Relaxed structures from a DFT study of an adlayer of OH on Pt(111)

They can include metastable forms and reference structures, such as a clean host or a free molecule. Learned potentials proposed many of the starting structures, and made any amorphous part.

A slab (H22O22Pt76), relaxed in rev-vdW-DF2 with the first 38 atoms held:
120
Lattice="12.1874 0 0 -6.0937 10.5546 0 0 0 22.5" pbc="T T F"
Pt 0 0 6
Pt 4.811 0.555 6
Pt 9.622 1.111 6
Pt 2.245 1.667 6
Pt 7.056 2.222 6
Pt -0.321 2.777 6
Pt 4.49 3.333 6
Pt 9.301 3.889 6
Pt 1.924 4.444 6
Pt 6.735 5 6
Pt -0.641 5.555 6
Pt 4.169 6.111 6
Pt -3.207 6.666 6
Pt 1.604 7.222 6
Pt 6.414 7.777 6
Pt -0.962 8.333 6
Pt 3.849 8.888 6
Pt -3.528 9.444 6
Pt 1.283 9.999 6
Pt 3.207 0.37 8.283
Pt 8.018 0.926 8.283
Pt 0.641 1.481 8.283
Pt 5.452 2.037 8.283
Pt 10.263 2.592 8.283
Pt 2.886 3.148 8.283
Pt 7.697 3.703 8.283
Pt 0.321 4.259 8.283
Pt 5.132 4.814 8.283
Pt -2.245 5.37 8.283
Pt 2.566 5.925 8.283
Pt 7.377 6.481 8.283
Pt 0 7.036 8.283
Pt 4.811 7.592 8.283
Pt -2.566 8.147 8.283
Pt 2.245 8.703 8.283
Pt -5.132 9.258 8.283
Pt -0.321 9.814 8.283
Pt 4.49 10.369 8.283
Pt 6.457 0.754 10.528
Pt 3.859 1.823 10.518
Pt 8.662 2.454 10.54
Pt 1.277 2.902 10.535
Pt 6.077 3.54 10.514
Pt -1.285 4.102 10.515
Pt 3.523 4.624 10.536
Pt 8.312 5.238 10.547
Pt 0.999 5.72 10.536
Pt -1.569 6.872 10.537
Pt -1.87 9.614 10.546
Pt 1.593 0.136 10.607
Pt 11.221 1.291 10.571
Pt 5.75 6.347 10.623
Pt 3.237 7.419 10.626
Pt -4.185 7.985 10.618
Pt 0.733 8.53 10.585
Pt 2.929 10.197 10.64
Pt 5.437 9.086 10.688
Pt 4.87 0.636 12.807
Pt 2.309 1.619 12.78
Pt 7.023 2.298 12.81
Pt -0.463 2.905 12.809
Pt 4.48 3.238 12.801
Pt 9.227 4.01 12.802
Pt 1.851 4.239 12.807
Pt 6.658 4.913 12.795
Pt -0.672 5.519 12.801
Pt -3.035 6.737 12.809
Pt -0.74 8.306 12.791
Pt 9.482 1.326 12.871
Pt 4.075 5.805 12.916
Pt 1.601 6.837 12.905
Pt -3.166 9.455 12.908
Pt 1.156 10.176 12.916
Pt -0.019 0.425 13.01
Pt 6.736 7.402 13.088
Pt 4.086 9.469 13.115
O 4.753 7.622 13.636
O 2.285 8.59 13.554
O -5.081 9.355 13.611
H 4.723 7.492 14.635
H 2.149 8.543 14.565
H -4.981 9.428 14.619
O 2.344 1.664 14.725
O 4.878 0.637 14.798
O 7.009 2.362 14.827
O -0.465 2.971 14.83
O 4.417 3.205 14.826
O 1.802 4.102 14.758
O 9.302 4.071 14.791
O 6.652 4.838 14.772
O -0.613 5.606 14.784
O -2.999 6.652 14.809
O -0.763 8.242 14.77
O 9.409 1.4 14.86
O 4.002 5.728 14.928
O 1.636 6.749 14.934
O -3.023 9.441 14.924
O 1.145 10.264 14.882
H 4.088 0.043 15.047
O 0.002 0.504 15.035
H 8.465 1.715 15.049
H 3.141 2.249 14.961
H 7.153 3.33 15.045
H -1.995 3.667 15.03
H 0.9 3.655 14.972
H -2.908 5.66 15.008
H 0.347 5.807 15.029
H -0.82 7.263 14.988
H 6.313 0.053 15.109
H -0.35 1.999 15.123
H 5.244 2.714 15.083
H 4.228 4.77 15.146
H 6.581 5.777 15.131
H 2.474 6.22 15.137
O 6.8 7.363 15.11
H -2.304 8.76 15.098
O 4.023 9.509 15.149
H 7.794 7.188 15.251
H 3.504 10.354 15.311
H 5.334 10.457 15.303
